Relaxed structures from a DFT study of P substituting for Rh at the Σ3 (111)[1-10] symmetric tilt grain boundary in CsCl-type RhAl

They can include metastable forms and reference structures, such as a clean host or a free molecule. Learned potentials proposed many of the starting structures, and made any amorphous part.

A periodic cell (Al64PRh63), relaxed in r2SCAN:
128
Lattice="11.9142 0 0 0 11.9142 0 0 0 11.9142" pbc="T T T"
Rh 2.975 2.97 0
Rh 5.951 2.97 0.001
Rh 8.932 2.968 0
Rh 11.912 3.017 0.003
Rh 2.976 5.948 0.001
Rh 5.954 5.945 0.001
Rh 8.931 5.949 0.001
Rh 11.91 5.97 0.002
Rh 0.001 8.939 0.006
Rh 2.981 8.919 0
Rh 5.952 8.922 0.001
Rh 8.927 8.926 0
Rh 2.968 11.898 0.007
Rh 5.934 11.904 0.002
Rh 8.888 11.9 0.003
P 0.064 11.818 0.055
Al 1.492 1.505 1.501
Al 4.458 1.475 1.486
Al 7.44 1.476 1.486
Al 10.422 1.48 1.476
Al 1.482 4.463 1.488
Al 4.462 4.455 1.489
Al 7.446 4.453 1.488
Al 10.424 4.46 1.486
Al 1.483 7.441 1.489
Al 4.466 7.436 1.49
Al 7.444 7.438 1.489
Al 10.424 7.446 1.486
Al 1.526 10.376 1.535
Al 4.463 10.417 1.489
Al 7.436 10.418 1.488
Al 10.391 10.403 1.507
Rh 2.981 2.976 2.987
Rh 5.953 2.967 2.979
Rh 8.928 2.972 2.982
Rh 11.908 2.971 2.98
Rh 2.974 5.946 2.98
Rh 5.955 5.945 2.978
Rh 8.933 5.947 2.979
Rh 11.91 5.948 2.982
Rh 2.988 8.913 2.994
Rh 5.954 8.925 2.981
Rh 8.922 8.918 2.988
Rh 11.908 8.92 2.987
Rh 0.001 11.898 2.98
Rh 2.979 11.907 2.986
Rh 5.952 11.905 2.982
Rh 8.929 11.906 2.98
Al 1.48 1.476 4.466
Al 4.464 1.479 4.471
Al 7.444 1.478 4.468
Al 10.427 1.473 4.462
Al 1.482 4.455 4.469
Al 4.466 4.457 4.472
Al 7.444 4.455 4.47
Al 10.421 4.454 4.468
Al 1.484 7.436 4.472
Al 4.469 7.431 4.475
Al 7.441 7.434 4.473
Al 10.42 7.437 4.471
Al 1.483 10.417 4.471
Al 4.466 10.418 4.472
Al 7.443 10.419 4.469
Al 10.424 10.419 4.467
Rh 11.91 11.904 5.944
Rh 2.974 2.967 5.959
Rh 5.954 2.967 5.96
Rh 8.933 2.966 5.958
Rh 11.909 2.97 5.958
Rh 2.972 5.945 5.96
Rh 5.955 5.944 5.961
Rh 8.934 5.945 5.96
Rh 11.909 5.945 5.96
Rh 2.976 8.925 5.959
Rh 5.954 8.927 5.96
Rh 8.931 8.927 5.959
Rh 11.91 8.922 5.958
Rh 2.977 11.905 5.958
Rh 5.954 11.905 5.96
Rh 8.93 11.905 5.957
Al 1.48 1.476 7.445
Al 4.462 1.478 7.449
Al 10.426 1.474 7.448
Al 4.464 4.455 7.449
Al 1.483 7.438 7.448
Al 4.467 7.433 7.445
Al 7.443 7.436 7.448
Al 10.421 7.439 7.448
Al 1.482 10.418 7.441
Al 4.463 10.419 7.448
Al 7.445 10.419 7.45
Al 10.424 10.42 7.444
Al 7.446 1.477 7.451
Al 1.482 4.453 7.451
Al 7.446 4.453 7.451
Al 10.422 4.452 7.451
Rh 2.977 2.972 8.933
Rh 5.952 2.966 8.939
Rh 8.931 2.969 8.936
Rh 11.908 2.969 8.938
Rh 2.973 5.947 8.938
Rh 5.954 5.945 8.94
Rh 8.934 5.947 8.94
Rh 11.909 5.949 8.936
Rh 2.983 8.917 8.927
Rh 5.953 8.926 8.937
Rh 8.926 8.922 8.932
Rh 11.908 8.924 8.933
Rh 2.975 11.907 8.934
Rh 5.951 11.905 8.936
Rh 8.932 11.906 8.937
Rh 11.913 11.901 8.898
Al 1.472 1.484 10.425
Al 4.454 1.474 10.432
Al 7.442 1.474 10.431
Al 10.44 1.462 10.446
Al 1.48 4.46 10.43
Al 4.461 4.454 10.427
Al 7.446 4.452 10.427
Al 10.425 4.458 10.431
Al 1.48 7.445 10.43
Al 4.464 7.436 10.426
Al 7.444 7.439 10.427
Al 10.426 7.449 10.432
Al 1.505 10.398 10.392
Al 4.459 10.419 10.429
Al 7.438 10.42 10.429
Al 10.411 10.422 10.418

A periodic cell (Al56PRh55), relaxed in r2SCAN with the first 20 atoms held:
112
Lattice="8.4246 0 0 4.2123 7.2959 0 0 0 24.8671" pbc="T T T"
Rh 2.106 1.216 0
Rh 6.318 1.216 0
Rh 4.212 4.864 0
Rh 8.425 4.864 0
Al 0 0 1.223
Al 4.212 0 1.223
Al 2.106 3.648 1.223
Al 6.318 3.648 1.223
Rh 4.212 2.432 1.934
Rh 8.425 2.432 1.934
Rh 6.318 6.08 1.934
Rh 10.531 6.08 1.934
Rh 4.212 2.432 22.933
Rh 8.425 2.432 22.933
Rh 6.318 6.08 22.933
Rh 10.531 6.08 22.933
Al 0 0 23.644
Al 4.212 0 23.644
Al 2.106 3.648 23.644
Al 6.318 3.648 23.644
Al 2.106 1.215 2.699
Al 6.318 1.216 2.699
Al 4.212 4.863 2.699
Al 8.424 4.863 2.7
Rh 2.107 3.646 3.666
Rh 6.317 3.646 3.666
Rh 4.212 7.295 3.665
Rh 8.425 7.295 3.665
Al 4.212 2.431 4.462
Al 8.424 2.43 4.461
Al 6.319 6.077 4.463
Al 10.529 6.077 4.463
Rh 2.107 1.213 5.335
Rh 6.317 1.214 5.335
Rh 4.212 4.863 5.335
Rh 8.424 4.859 5.332
Al 2.105 3.647 6.195
Al 6.319 3.647 6.196
Al 4.212 7.293 6.188
Al 8.424 7.292 6.191
Rh 4.212 2.431 7.04
Rh 8.424 2.435 7.037
Rh 6.329 6.072 7.039
Rh 10.519 6.072 7.039
Al 2.098 1.212 7.909
Al 6.326 1.212 7.909
Al 4.212 4.863 7.906
Al 8.424 4.863 7.921
Rh 4.212 0.001 8.719
Rh 2.113 3.652 8.733
Rh 6.311 3.652 8.732
Rh 4.212 7.277 8.689
Al 4.212 2.439 9.671
Al 8.424 2.419 9.656
Al 6.319 6.095 9.678
Al 10.529 6.096 9.678
Rh 2.111 1.218 10.404
Rh 6.313 1.218 10.403
Rh 8.424 4.869 10.455
Rh 4.212 4.971 10.48
Al 8.424 0.09 11.189
Al 6.38 3.635 11.184
Al 10.468 3.636 11.184
Al 8.424 7.278 11.18
Rh 8.424 2.485 12.434
P 4.212 3.687 12.434
Rh 6.346 6.155 12.435
Rh 10.502 6.155 12.432
Al 8.424 0.092 13.678
Al 6.381 3.639 13.683
Al 10.468 3.638 13.683
Al 8.424 7.282 13.687
Rh 8.425 4.871 14.412
Rh 4.212 4.973 14.387
Rh 2.111 1.22 14.463
Rh 6.313 1.22 14.462
Al 4.212 2.442 15.196
Al 8.424 2.421 15.211
Al 6.319 6.098 15.188
Al 10.53 6.098 15.189
Rh 4.212 0.004 16.148
Rh 2.114 3.655 16.135
Rh 6.311 3.654 16.134
Rh 4.212 7.28 16.178
Al 8.424 4.866 16.946
Al 2.098 1.215 16.958
Al 6.326 1.214 16.958
Al 4.212 4.865 16.961
Rh 4.212 2.433 17.826
Rh 8.425 2.438 17.83
Rh 6.329 6.075 17.828
Rh 10.52 6.075 17.828
Al 6.319 3.649 18.672
Al 10.53 3.649 18.672
Al 4.212 7.295 18.679
Al 8.424 7.294 18.676
Rh 2.108 1.216 19.532
Rh 6.317 1.215 19.532
Rh 4.212 4.865 19.532
Rh 8.425 4.861 19.535
Al 4.212 2.433 20.405
Al 8.425 2.432 20.406
Al 6.32 6.079 20.404
Al 10.529 6.079 20.404
Rh 0 0 21.202
Rh 4.212 0 21.202
Rh 2.107 3.647 21.201
Rh 6.318 3.647 21.201
Al 2.107 1.216 22.168
Al 6.318 1.216 22.169
Al 4.212 4.864 22.168
Al 8.425 4.864 22.167

A periodic cell (Al56PRh55), relaxed in r2SCAN with the first 20 atoms held:
112
Lattice="8.4246 0 0 4.2123 7.2959 0 0 0 24.8671" pbc="T T T"
Rh 2.106 1.216 0
Rh 6.318 1.216 0
Rh 4.212 4.864 0
Rh 8.425 4.864 0
Al 0 0 1.223
Al 4.212 0 1.223
Al 2.106 3.648 1.223
Al 6.318 3.648 1.223
Rh 4.212 2.432 1.934
Rh 8.425 2.432 1.934
Rh 6.318 6.08 1.934
Rh 10.531 6.08 1.934
Rh 4.212 2.432 22.933
Rh 8.425 2.432 22.933
Rh 6.318 6.08 22.933
Rh 10.531 6.08 22.933
Al 0 0 23.644
Al 4.212 0 23.644
Al 2.106 3.648 23.644
Al 6.318 3.648 23.644
Al 2.106 1.216 2.714
Al 6.318 1.217 2.705
Al 4.214 4.863 2.706
Al 8.423 4.863 2.705
Rh 4.212 -0.001 3.671
Rh 2.106 3.646 3.671
Rh 6.319 3.647 3.669
Rh 4.213 7.295 3.671
Al 4.211 2.429 4.474
Al 8.426 2.429 4.474
Al 6.319 6.08 4.475
Al 10.531 6.079 4.464
Rh 6.319 1.224 5.341
Rh 4.221 4.857 5.341
Rh 8.416 4.857 5.341
Rh 2.106 1.214 5.36
Al 2.106 3.644 6.201
Al 6.319 3.645 6.211
Al 4.213 7.293 6.202
Al 8.424 7.293 6.202
Rh 10.531 6.076 7.014
Rh 4.209 2.426 7.061
Rh 8.428 2.426 7.062
Rh 6.319 6.081 7.062
Al 6.319 1.21 7.931
Al 4.211 4.861 7.931
Al 8.427 4.861 7.931
Al 2.107 1.211 8.038
Rh 6.319 3.643 8.744
Rh 10.531 3.658 8.724
Rh 8.438 7.284 8.725
Rh 12.624 7.284 8.726
Al 4.173 2.402 9.685
Al 8.465 2.403 9.685
Al 6.319 6.12 9.685
Al 10.531 6.074 9.656
Rh 6.32 1.219 10.481
Rh 4.22 4.854 10.48
Rh 8.419 4.854 10.48
Al 10.532 3.657 11.148
Al 8.44 7.282 11.149
Al 12.622 7.281 11.149
Al 6.319 3.642 11.201
P 2.107 1.207 11.955
Rh 10.532 6.072 12.43
Rh 4.226 2.431 12.488
Rh 8.416 2.431 12.489
Rh 6.32 6.057 12.489
Al 10.531 3.7 13.648
Al 8.478 7.257 13.648
Al 12.585 7.257 13.649
Al 6.319 3.64 13.672
Rh 2.107 1.208 14.298
Rh 6.319 1.208 14.394
Rh 4.212 4.857 14.396
Rh 8.426 4.857 14.397
Al 4.214 2.426 15.178
Al 8.424 2.425 15.178
Al 6.318 6.071 15.178
Al 10.531 6.073 15.182
Rh 0.015 0.003 16.118
Rh 4.198 0.002 16.118
Rh 2.107 3.624 16.119
Rh 6.319 3.642 16.13
Al 6.319 1.207 16.931
Al 4.209 4.86 16.932
Al 8.428 4.86 16.933
Al 2.106 1.21 16.958
Rh 4.214 2.428 17.808
Rh 8.423 2.428 17.808
Rh 6.319 6.074 17.808
Rh 10.531 6.076 17.806
Al 2.106 3.645 18.66
Al 6.319 3.644 18.666
Al 4.212 7.292 18.66
Al 8.425 7.292 18.66
Rh 2.106 1.214 19.524
Rh 6.319 1.215 19.518
Rh 4.213 4.861 19.518
Rh 8.424 4.861 19.518
Al 4.213 2.43 20.398
Al 8.424 2.43 20.398
Al 6.319 6.078 20.398
Al 10.531 6.078 20.396
Rh 2.106 3.647 21.194
Rh 6.318 3.647 21.196
Rh 4.212 7.294 21.194
Rh 8.425 7.294 21.194
Al 2.106 1.216 22.166
Al 6.318 1.216 22.163
Al 4.212 4.863 22.163
Al 8.425 4.864 22.163

A slab (Al56PRh55), relaxed in r2SCAN with the first 20 atoms held:
112
Lattice="8.4246 0 0 4.2123 7.2959 0 0 0 36.31" pbc="T T F"
Rh 4.208 2.438 16.63
Rh 8.42 2.438 16.63
Rh 6.314 6.086 16.63
Rh 10.526 6.086 16.63
Al 4.208 0.006 17.323
Al 8.421 0.006 17.323
Al 6.314 3.654 17.323
Al 10.527 3.654 17.323
Rh 2.102 1.222 18.542
Rh 6.314 1.222 18.542
Rh 4.208 4.87 18.542
Rh 8.42 4.87 18.542
Al 4.208 0.006 19.759
Al 8.421 0.006 19.759
Al 6.314 3.654 19.759
Al 10.527 3.654 19.759
Rh 4.208 2.438 20.448
Rh 8.42 2.438 20.448
Rh 6.314 6.086 20.448
Rh 10.526 6.086 20.448
P 4.202 4.872 6.106
Rh 8.419 2.432 6.509
Rh 4.21 2.613 6.461
Rh 6.164 5.989 6.461
Rh 10.67 5.995 6.462
Al 4.205 0.005 7.159
Al 8.419 0.044 7.191
Al 6.354 3.626 7.198
Al 10.486 3.627 7.193
Rh 2.144 1.193 8.067
Rh 6.269 1.192 8.069
Rh 8.42 4.918 8.07
Al 8.419 2.435 8.898
Al 4.207 2.508 8.88
Al 6.248 6.045 8.88
Al 10.591 6.045 8.881
Rh 4.207 0.003 9.798
Rh 8.42 0.021 9.811
Rh 6.329 3.641 9.812
Rh 10.51 3.641 9.811
Al 4.207 4.867 10.521
Al 2.107 1.215 10.591
Al 6.308 1.215 10.592
Al 8.42 4.873 10.592
Rh 4.207 2.446 11.488
Rh 8.42 2.436 11.539
Rh 6.305 6.078 11.488
Rh 10.534 6.078 11.488
Al 4.207 0.003 12.311
Al 8.42 0.005 12.326
Al 6.315 3.651 12.327
Al 10.524 3.651 12.327
Rh 2.112 1.214 13.204
Rh 6.303 1.214 13.204
Rh 4.207 4.869 13.195
Rh 8.42 4.88 13.204
Al 4.207 2.438 14.069
Al 8.42 2.437 14.078
Al 6.313 6.083 14.069
Al 10.527 6.083 14.069
Rh 4.208 0.005 14.88
Rh 8.42 0.005 14.878
Rh 6.314 3.652 14.878
Rh 10.526 3.652 14.878
Al 2.103 1.221 15.834
Al 6.313 1.221 15.834
Al 4.208 4.869 15.828
Al 8.42 4.87 15.834
Al 2.102 1.222 21.247
Al 6.314 1.222 21.247
Al 4.208 4.87 21.247
Al 8.42 4.87 21.247
Rh 4.208 0.006 22.202
Rh 8.42 0.006 22.202
Rh 6.314 3.654 22.202
Rh 10.526 3.654 22.202
Al 4.208 2.438 23.013
Al 8.42 2.438 23.013
Al 6.314 6.086 23.013
Al 10.526 6.086 23.013
Rh 2.102 1.222 23.878
Rh 6.314 1.222 23.878
Rh 4.208 4.87 23.878
Rh 8.42 4.87 23.878
Al 4.208 0.006 24.754
Al 8.42 0.006 24.754
Al 6.314 3.654 24.754
Al 10.526 3.654 24.754
Rh 4.208 2.438 25.588
Rh 8.42 2.438 25.588
Rh 6.314 6.086 25.588
Rh 10.526 6.086 25.588
Al 2.102 1.222 26.476
Al 6.314 1.222 26.476
Al 4.208 4.87 26.476
Al 8.42 4.87 26.476
Rh 4.208 0.007 27.26
Rh 8.42 0.007 27.26
Rh 6.314 3.655 27.26
Rh 10.526 3.655 27.26
Al 4.208 2.439 28.317
Al 8.42 2.439 28.317
Al 6.314 6.087 28.317
Al 10.526 6.087 28.317
Rh 2.102 1.224 28.962
Rh 6.314 1.224 28.962
Rh 4.208 4.872 28.961
Rh 8.42 4.872 28.961
Al 4.208 0.007 29.82
Al 8.42 0.007 29.82
Al 6.314 3.655 29.819
Al 10.526 3.655 29.819

A slab (Al56PRh55), relaxed in r2SCAN with the first 20 atoms held:
112
Lattice="8.4246 0 0 4.2123 7.2959 0 0 0 36.31" pbc="T T F"
Rh 4.208 2.438 16.63
Rh 8.42 2.438 16.63
Rh 6.314 6.086 16.63
Rh 10.526 6.086 16.63
Al 4.208 0.006 17.323
Al 8.421 0.006 17.323
Al 6.314 3.654 17.323
Al 10.527 3.654 17.323
Rh 2.102 1.222 18.542
Rh 6.314 1.222 18.542
Rh 4.208 4.87 18.542
Rh 8.42 4.87 18.542
Al 4.208 0.006 19.759
Al 8.421 0.006 19.759
Al 6.314 3.654 19.759
Al 10.527 3.654 19.759
Rh 4.208 2.438 20.448
Rh 8.42 2.438 20.448
Rh 6.314 6.086 20.448
Rh 10.526 6.086 20.448
Rh 8.42 2.426 6.494
Rh 6.309 6.084 6.495
Rh 10.531 6.084 6.495
P 4.208 2.437 6.582
Al 8.42 0.001 7.082
Al 6.417 3.709 7.142
Al 10.424 3.709 7.142
Al 8.42 7.181 7.142
Rh 2.21 1.281 8.041
Rh 6.206 1.281 8.041
Rh 4.208 4.739 8.041
Rh 8.42 4.867 8.125
Al 8.42 2.425 8.87
Al 6.305 6.087 8.87
Al 10.535 6.087 8.87
Al 4.208 2.433 9.048
Rh 8.42 0.002 9.717
Rh 6.318 3.653 9.803
Rh 10.522 3.653 9.803
Rh 8.42 7.294 9.803
Al 2.101 1.218 10.588
Al 6.315 1.218 10.588
Al 4.208 4.868 10.588
Al 8.42 4.867 10.611
Rh 4.208 2.436 11.536
Rh 8.42 2.421 11.482
Rh 6.301 6.091 11.482
Rh 10.539 6.091 11.482
Al 4.208 0.001 12.326
Al 8.42 0.004 12.311
Al 6.317 3.653 12.326
Al 10.523 3.653 12.326
Rh 2.099 1.219 13.196
Rh 6.317 1.219 13.196
Rh 4.208 4.872 13.196
Rh 8.42 4.869 13.192
Al 4.208 2.437 14.094
Al 8.42 2.433 14.074
Al 6.311 6.086 14.074
Al 10.529 6.086 14.074
Rh 4.208 0.002 14.875
Rh 8.42 0.005 14.874
Rh 6.317 3.654 14.875
Rh 10.523 3.654 14.875
Al 2.1 1.221 15.837
Al 6.316 1.221 15.837
Al 4.208 4.871 15.836
Al 8.42 4.869 15.841
Al 2.102 1.222 21.248
Al 6.314 1.222 21.248
Al 4.208 4.87 21.248
Al 8.42 4.87 21.248
Rh 4.208 0.006 22.202
Rh 8.42 0.006 22.202
Rh 6.314 3.654 22.202
Rh 10.526 3.654 22.202
Al 4.208 2.438 23.013
Al 8.42 2.438 23.013
Al 6.314 6.086 23.013
Al 10.526 6.086 23.013
Rh 2.102 1.222 23.877
Rh 6.314 1.222 23.877
Rh 4.208 4.87 23.877
Rh 8.42 4.87 23.877
Al 4.208 0.006 24.753
Al 8.42 0.006 24.753
Al 6.314 3.654 24.753
Al 10.526 3.654 24.753
Rh 4.208 2.438 25.588
Rh 8.42 2.438 25.588
Rh 6.314 6.086 25.588
Rh 10.526 6.086 25.588
Al 2.102 1.222 26.475
Al 6.314 1.222 26.475
Al 4.208 4.87 26.475
Al 8.42 4.87 26.475
Rh 4.208 0.007 27.259
Rh 8.42 0.007 27.259
Rh 6.314 3.655 27.259
Rh 10.526 3.655 27.259
Al 4.208 2.439 28.317
Al 8.42 2.439 28.317
Al 6.314 6.087 28.317
Al 10.526 6.087 28.317
Rh 2.102 1.224 28.96
Rh 6.314 1.224 28.96
Rh 4.208 4.871 28.96
Rh 8.42 4.871 28.96
Al 4.208 0.006 29.818
Al 8.42 0.006 29.818
Al 6.314 3.654 29.818
Al 10.526 3.654 29.818
